Relaxed structures: I4/mmm In(110) on P-62m Pd2Ge(10-11)

4 cells of In(110) on 1 of Pd2Ge(10-11), with [1-1-1] along [1-210]; the film is strained by +1.7% and +0.2% in the plane and −1.6% along its normal. The learned potential PET-MAD placed the film on the substrate, for up to three pairs of terminations. DFT then relaxed up to 6 Å on each side of the interface, with the rest of the substrate held and the rest of the film rigid, and the same atoms of each slab alone.

The interface (Ge12In20Pd24), relaxed in r2SCAN+rVV10:
56
Lattice="6.6682 0 0 3.3341 6.7447 0 0 0 35.84" pbc="T T F"
Pd 7.976 5.008 6.971
Pd 2.493 2.502 7.346
Ge 6.758 2.837 7.41
Ge 3.39 0.297 7.609
Pd 0.7 0.397 7.934
Ge 3.337 4.599 8.329
Pd 5.724 4.904 8.52
Pd 4.829 2.263 8.835
Pd 8.425 6.298 9.359
Pd 7.967 3.492 9.667
Pd 2.522 0.915 9.991
Ge 6.71 1.184 10.308
Pd 4.056 5.421 10.79
Ge 6.639 5.434 10.79
Ge 3.339 2.858 11.246
Pd 5.768 3.181 11.45
Pd 4.632 0.621 11.972
Pd 8.453 4.501 12.258
Pd 1.31 1.657 12.578
Pd 5.797 5.827 13.127
Ge 3.343 6.183 13.234
Ge 6.681 3.581 13.741
Pd 4.054 3.614 13.753
Ge 3.346 1.119 14.185
Pd 5.776 1.397 14.489
Pd 8.107 5.499 14.905
Pd 1.77 2.676 15.246
Pd 4.548 6.609 15.595
Pd 5.822 4.079 16.035
Ge 3.367 4.382 16.219
Pd 4.093 1.895 16.735
Ge 6.676 1.85 16.863
Ge 6.667 6.227 16.88
Pd 9.084 6.387 17.498
Pd 8.123 3.748 17.865
Pd 1.836 0.851 18.376
In 3.637 2.661 19.308
In 7.271 5.772 19.636
In 3.852 5.637 19.663
In 6.626 2.526 19.777
In 2.246 0.937 21.622
In 5.549 0.684 21.899
In 2.877 4.115 22.109
In 6.226 4.388 22.187
In 4.464 2.562 24.361
In 7.798 2.562 24.361
In 4.464 5.934 24.361
In 7.798 5.934 24.361
In 2.798 0.871 26.658
In 6.132 0.871 26.658
In 2.798 4.243 26.658
In 6.132 4.243 26.658
In 4.465 2.561 28.956
In 7.799 2.561 28.956
In 4.465 5.933 28.956
In 7.799 5.933 28.956

The strained slab of I4/mmm In(110) alone (In20), relaxed in r2SCAN+rVV10:
20
Lattice="6.6682 0 0 3.3341 6.7447 0 0 0 22.4" pbc="T T F"
In 4.457 2.554 6.552
In 7.791 2.554 6.552
In 4.457 5.926 6.552
In 7.791 5.926 6.552
In 2.79 0.867 8.863
In 6.124 0.867 8.863
In 2.79 4.239 8.863
In 6.124 4.239 8.863
In 4.458 2.555 11.208
In 7.792 2.555 11.208
In 4.458 5.927 11.208
In 7.792 5.927 11.208
In 2.792 0.863 13.505
In 6.126 0.863 13.505
In 2.792 4.236 13.505
In 6.126 4.236 13.505
In 4.459 2.553 15.803
In 7.793 2.553 15.803
In 4.459 5.926 15.803
In 7.793 5.926 15.803

The interface (Ge12In20Pd24), relaxed in r2SCAN+rVV10:
56
Lattice="6.6682 0 0 3.3341 6.7447 0 0 0 35.84" pbc="T T F"
Pd 8.505 6.112 6.991
Pd 7.947 3.228 7.302
Pd 2.474 0.718 7.73
Ge 6.718 1.045 7.822
Ge 6.534 5.179 7.952
Pd 4.058 5.276 8.294
Ge 3.3 2.838 8.687
Pd 5.721 3.07 8.944
Pd 4.669 0.585 9.449
Pd 8.377 4.55 9.686
Pd 1.295 1.681 10.07
Pd 5.804 5.816 10.41
Ge 3.344 6.144 10.685
Pd 4.017 3.613 11.173
Ge 6.651 3.624 11.19
Ge 3.329 1.036 11.663
Pd 5.774 1.393 11.892
Pd 7.979 5.544 12.348
Pd 1.784 2.7 12.667
Pd 4.611 6.606 12.974
Pd 5.814 4.037 13.521
Ge 3.342 4.397 13.568
Ge 6.678 1.803 14.228
Pd 4.061 1.884 14.251
Ge 6.692 6.129 14.458
Pd 9.086 6.342 14.876
Pd 8.168 3.614 15.324
Pd 1.752 0.737 15.694
Pd 4.342 4.633 15.976
Pd 5.898 2.262 16.657
Ge 3.32 2.443 16.69
Ge 6.575 4.631 16.954
Pd 4.175 0.11 17.202
Ge 3.342 6.618 17.279
Pd 2.242 4.41 18.022
Pd 1.857 1.107 18.546
In 6.841 2.951 19.445
In 3.914 2.68 19.54
In 7.16 6.102 19.797
In 3.797 5.842 19.946
In 1.91 1.252 21.686
In 5.336 1.072 21.981
In 2.252 4.383 22.139
In 5.685 4.48 22.074
In 3.942 2.746 24.382
In 7.276 2.746 24.382
In 3.942 6.119 24.382
In 7.276 6.119 24.382
In 2.275 1.055 26.679
In 5.61 1.055 26.679
In 2.275 4.427 26.679
In 5.61 4.427 26.679
In 3.943 2.745 28.977
In 7.277 2.745 28.977
In 3.943 6.117 28.977
In 7.277 6.117 28.977

The interface (Ge12In20Pd24), relaxed in r2SCAN+rVV10:
56
Lattice="6.6682 0 0 3.3341 6.7447 0 0 0 35.84" pbc="T T F"
Pd 4.64 2.196 6.997
Pd 8.419 6.139 7.184
Pd 7.927 3.254 7.491
Pd 2.421 0.708 7.866
Ge 6.672 1.088 7.979
Ge 6.496 5.173 8.199
Pd 4.021 5.271 8.473
Ge 3.269 2.84 8.929
Pd 5.752 3.099 9.303
Pd 4.614 0.602 9.685
Pd 8.371 4.563 9.915
Pd 1.336 1.669 10.302
Pd 5.783 5.803 10.651
Ge 3.335 6.155 10.887
Pd 3.995 3.637 11.458
Ge 6.676 3.632 11.471
Ge 3.326 1.024 11.914
Pd 5.776 1.377 12.123
Pd 7.979 5.544 12.602
Pd 1.764 2.654 12.956
Pd 4.601 6.555 13.225
Pd 5.783 3.982 13.755
Ge 3.322 4.354 13.851
Pd 4.061 1.762 14.418
Ge 6.648 1.741 14.453
Ge 6.64 6.007 14.832
Pd 9.06 6.287 15.158
Pd 8.042 3.655 15.575
Pd 1.758 0.8 15.954
Pd 4.528 4.743 16.208
Ge 3.344 2.531 16.741
Pd 5.854 2.256 16.869
Ge 6.679 4.536 17.503
Ge 3.309 6.681 17.491
Pd 4.091 0.154 17.602
Pd 2.477 4.41 18.198
In 7.7 2.228 19.201
In 4.385 2.437 19.474
In 4.852 5.71 19.591
In 7.974 5.928 20.153
In 6.727 0.822 21.882
In 6.306 3.97 21.914
In 3.033 4.124 21.955
In 3.194 0.932 22.092
In 1.427 2.469 24.341
In 4.761 2.469 24.341
In 4.761 5.842 24.341
In 8.095 5.842 24.341
In 3.095 0.778 26.638
In 6.429 0.778 26.638
In 3.095 4.15 26.638
In 6.429 4.15 26.638
In 1.428 2.468 28.936
In 4.762 2.468 28.936
In 4.762 5.84 28.936
In 8.096 5.84 28.936
